Relaxed surfaces of CrMoIr2O10 (P1)

Miller indices refer to the conventional cell with roughly a = 6.6 Å, b = 4.7 Å, c = 5.3 Å, alpha = 90.0°, beta = 101.7°, gamma = 69.1°. A slab's termination, or an adsorbate's site, needn't be the most stable one. Unless it was free, the lattice is the bulk crystal's, which may come from another functional.

A (110) slab (6 Cr, 12 Ir, 6 Mo and 60 O atoms), relaxed in r2SCAN with the first 28 atoms held:
84
Lattice="5.2785 0 0 2.6033 12.9043 0 0 0 26.8791" pbc="T T F"
O 3.917 4.624 11.659
O 2.58 11.076 11.659
O 4.112 0.656 11.804
Mo 4.173 2.887 11.807
O 2.775 7.108 11.804
Mo 2.836 9.34 11.807
O 1.449 0.399 12.496
O 5.389 6.851 12.496
O 5.725 2.858 12.689
O 4.388 9.31 12.689
Cr 3.672 5.927 13.066
Cr 7.612 12.379 13.066
O 3.106 2.598 13.25
O 7.046 9.05 13.25
O 2.172 5.159 13.563
O 6.113 11.611 13.563
Ir 1.493 1.794 13.896
Ir 5.434 8.246 13.896
O 4.807 5.032 14.163
O 3.47 11.484 14.163
O 5.046 0.901 14.413
O 3.709 7.353 14.413
O 2.489 0.607 15.12
Ir 1.125 5.043 15.14
O 6.429 7.059 15.12
Ir 5.066 11.495 15.14
O 1.307 3.16 15.22
O 5.248 9.612 15.22
O 4.094 3.982 5.913
O 2.756 10.434 5.914
O 5.166 0.07 7.22
O 3.828 6.522 7.22
Mo 4.211 4.753 7.401
Mo 2.874 11.206 7.401
O 5.876 4.618 8.076
O 4.538 11.07 8.076
O 1.114 2.095 8.207
O 5.055 8.547 8.207
O 3.097 4.045 8.598
O 7.038 10.497 8.598
Cr 5.141 1.011 8.811
Cr 3.804 7.463 8.811
O 3.51 0.608 9.192
O 2.173 7.06 9.192
Ir 1.442 3.494 9.466
Ir 5.383 9.946 9.466
O 0.799 0.077 9.824
O 4.74 6.529 9.824
O 5.022 2.592 10.059
O 3.684 9.044 10.059
O 1.43 4.918 10.703
O 5.371 11.37 10.702
Ir 2.466 0.333 10.798
O 2.419 2.324 10.757
Ir 6.407 6.785 10.798
O 6.36 8.776 10.757
O 3.949 2.906 16.108
O 2.776 5.378 16.145
O 2.611 9.358 16.108
O 6.717 11.83 16.145
Mo 4.198 1.179 16.217
Mo 2.86 7.631 16.217
O 5.4 5.039 16.89
O 4.063 11.491 16.89
O 0.52 1.089 17.025
O 4.461 7.541 17.025
Cr 3.632 4.374 17.393
Cr 2.295 10.826 17.393
O 3.189 0.819 17.666
O 1.851 7.271 17.666
O 2.235 3.373 17.963
O 6.176 9.825 17.963
Ir 5.464 6.444 18.296
Ir 4.127 12.896 18.296
O 3.776 5.582 18.693
O 2.439 12.034 18.693
O 4.555 3.173 18.9
O 3.217 9.625 18.901
Ir 0.996 3.283 19.285
Ir 4.937 9.736 19.285
O 1.292 1.457 19.506
O 6.278 5.151 19.458
O 5.233 7.909 19.506
O 4.94 11.603 19.458

A (100) slab (2 Cr, 4 Ir, 2 Mo and 20 O atoms, net moment 1.6 μB), relaxed in r2SCAN with the first 10 atoms held:
28
Lattice="4.6953 0 0 -0.0062 5.2785 0 0 0 26.6472" pbc="T T F"
Ir 1.117 1.5 11.538
Mo 3.465 4.177 11.791
O 0.219 3.111 12.049
O 4.301 0.452 12.087
O 1.849 1.314 13.294
O 2.692 3.921 13.353
O 4.269 2.177 14.548
O 0.176 4.813 14.649
Ir 1.086 1.131 15.017
Cr 3.524 3.676 15.081
O 4.261 2.536 7.39
O 2.486 0.872 8.513
O 1.983 3.587 8.459
Ir 3.484 2.484 8.98
Cr 1.304 5.014 9.129
O 0.32 1.431 9.742
O 4.339 4.136 9.669
O 2.657 2.544 10.869
O 1.946 5.084 10.867
O 2.618 0.044 15.706
O 1.942 2.742 15.733
O 0.289 1.193 16.875
O 4.254 3.782 16.88
Ir 3.389 0.22 17.457
Mo 1.075 2.88 17.888
O 2.524 1.757 18.155
O 1.96 4.443 18.215
O 0.207 2.626 19.304

A (011) slab (6 Cr, 12 Ir, 6 Mo and 60 O atoms), relaxed in r2SCAN with the first 32 atoms held:
84
Lattice="7.0687 0 0 1.9617 12.1283 0 0 0 25.5321" pbc="T T F"
O 2.908 2.15 10.761
O 7.423 8.214 10.761
O 1.423 5.702 11.299
O 5.938 11.767 11.299
O 4.022 4.532 11.623
O 8.537 10.596 11.623
O 5.286 2.233 12.066
O 2.732 8.297 12.066
O 0.568 1.047 12.216
O 5.083 7.112 12.216
Ir 3.499 2.758 12.429
Cr 6.9 2.822 12.427
Ir 8.014 8.822 12.429
Cr 4.347 8.887 12.427
O 6.442 4.705 12.737
O 3.889 10.769 12.737
O 1.693 3.536 12.822
O 6.208 9.6 12.822
Ir 1.2 5.416 13.184
Mo 4.76 5.67 13.176
Ir 5.715 11.48 13.184
Mo 2.207 11.734 13.176
O 3.128 1.149 13.356
O 7.643 7.214 13.356
O 3 5.978 13.509
O 7.515 12.042 13.509
O 4.174 3.693 14.03
O 1.62 9.757 14.03
O 6.853 2.642 14.233
O 4.3 8.707 14.233
O 0.853 0.131 14.771
O 5.368 6.195 14.771
O 6.084 2.001 7.205
O 3.531 8.065 7.205
O 7.155 4.2 8.263
O 4.601 10.264 8.263
O 1.421 1.919 8.464
O 5.937 7.983 8.464
O 3.668 0.7 8.712
O 1.114 6.764 8.712
Ir 6.653 2.448 8.822
Ir 4.099 8.512 8.822
Cr 2.942 2.426 9.146
Cr 7.458 8.49 9.146
O 4.749 3.214 9.173
O 2.523 4.277 9.204
O 2.196 9.278 9.173
O 7.038 10.341 9.204
O 6.296 0.705 9.559
Mo 7.801 5.284 9.645
O 3.743 6.769 9.559
Mo 5.247 11.348 9.645
Ir 4.291 5.028 9.768
Ir 8.806 11.092 9.768
O 6.102 5.656 10.121
O 3.549 11.72 10.121
O 7.264 3.246 10.6
O 4.71 9.31 10.6
O 0.885 5.103 15.072
O 5.4 11.167 15.072
O 2.226 2.874 15.653
Cr 3.869 3.239 15.714
O 6.741 8.938 15.653
Cr 8.384 9.303 15.714
Ir 7.427 3.347 15.879
Ir 4.874 9.411 15.878
O 4.494 1.696 16.006
O 1.94 7.761 16.006
O 5.577 4.046 16.338
O 3.395 5.136 16.347
O 3.024 10.11 16.338
O 7.911 11.2 16.347
Ir 5.148 6.04 16.612
Ir 2.595 12.105 16.612
O 7.076 1.732 16.884
O 4.523 7.796 16.884
Mo 1.601 6.001 17.074
Mo 6.116 12.065 17.074
O 2.399 0.518 17.172
O 6.915 6.582 17.172
O 1.068 4.284 17.459
O 5.583 10.348 17.459
O 4.826 0.467 18.515
O 2.272 6.531 18.515

A (10-1) slab (6 Cr, 12 Ir, 6 Mo and 60 O atoms), relaxed in r2SCAN with the first 52 atoms held:
84
Lattice="4.6953 0 0 0.039 14.3607 0 0 0 29.9937" pbc="T T F"
O 2.686 1.477 11.594
O 0.358 8.657 11.594
O 0.209 2.7 11.704
O 2.725 4.273 11.668
O 0.252 5.807 11.707
O 2.576 9.88 11.704
O 0.396 11.453 11.668
O 2.619 12.987 11.707
O 2.722 7.12 11.833
O 0.394 14.3 11.833
Mo 3.498 5.438 12.74
Mo 1.17 12.619 12.74
Ir 1.112 1.516 12.837
Ir 3.479 8.697 12.837
O 1.945 0.028 13.829
O 4.312 7.209 13.829
O 1.876 2.857 13.935
O 4.328 4.339 13.876
O 4.243 10.037 13.935
O 2 11.52 13.876
O 4.296 1.335 13.969
O 1.954 5.705 13.963
O 1.968 8.516 13.969
O 4.321 12.886 13.963
Cr 3.551 0.068 14.93
Cr 1.223 7.248 14.93
Ir 1.144 4.223 15.053
Ir 3.511 11.404 15.053
O 0.352 5.762 16.008
O 2.719 12.942 16.008
O 2.718 1.378 16.082
O 0.246 2.912 16.12
O 2.57 6.985 16.117
O 0.39 8.558 16.082
O 2.613 10.092 16.12
O 0.242 14.166 16.117
O 2.716 4.225 16.247
O 0.388 11.405 16.247
Mo 3.492 2.543 17.153
Mo 1.164 9.724 17.153
Ir 3.473 5.802 17.251
Ir 1.145 12.982 17.251
O 4.306 4.314 18.243
O 1.978 11.494 18.243
O 4.322 1.444 18.29
O 4.237 7.142 18.349
O 1.993 8.625 18.29
O 1.909 14.323 18.349
O 1.947 2.81 18.377
O 1.962 5.621 18.383
O 4.315 9.991 18.377
O 4.329 12.801 18.383
O 1.669 4.115 6.98
O 4.036 11.296 6.98
Ir 1.312 4.329 8.622
Ir 3.68 11.509 8.622
O 1.633 6.014 9.239
O 4 13.194 9.239
O 4.289 4.129 9.319
O 1.961 11.309 9.319
O 4.048 1.426 9.553
O 1.884 2.895 9.586
O 1.72 8.607 9.553
O 4.252 10.075 9.586
Cr 3.594 2.885 10.519
Cr 1.266 10.065 10.519
Ir 1.193 7.178 10.685
Ir 3.56 14.358 10.685
Cr 1.048 4.363 19.263
Cr 3.415 11.543 19.263
Ir 1.213 1.342 19.476
Ir 3.58 8.523 19.476
O 0.669 2.96 20.31
O 3.036 10.141 20.31
O 2.732 1.347 20.701
O 0.575 5.487 20.671
O 0.404 8.528 20.701
O 2.942 12.668 20.671
O 0.552 0.067 20.863
O 2.919 7.247 20.863
Mo 1.188 7.04 21.355
Mo 3.555 14.22 21.355
O 1.118 6.99 23.031
O 3.485 14.17 23.031
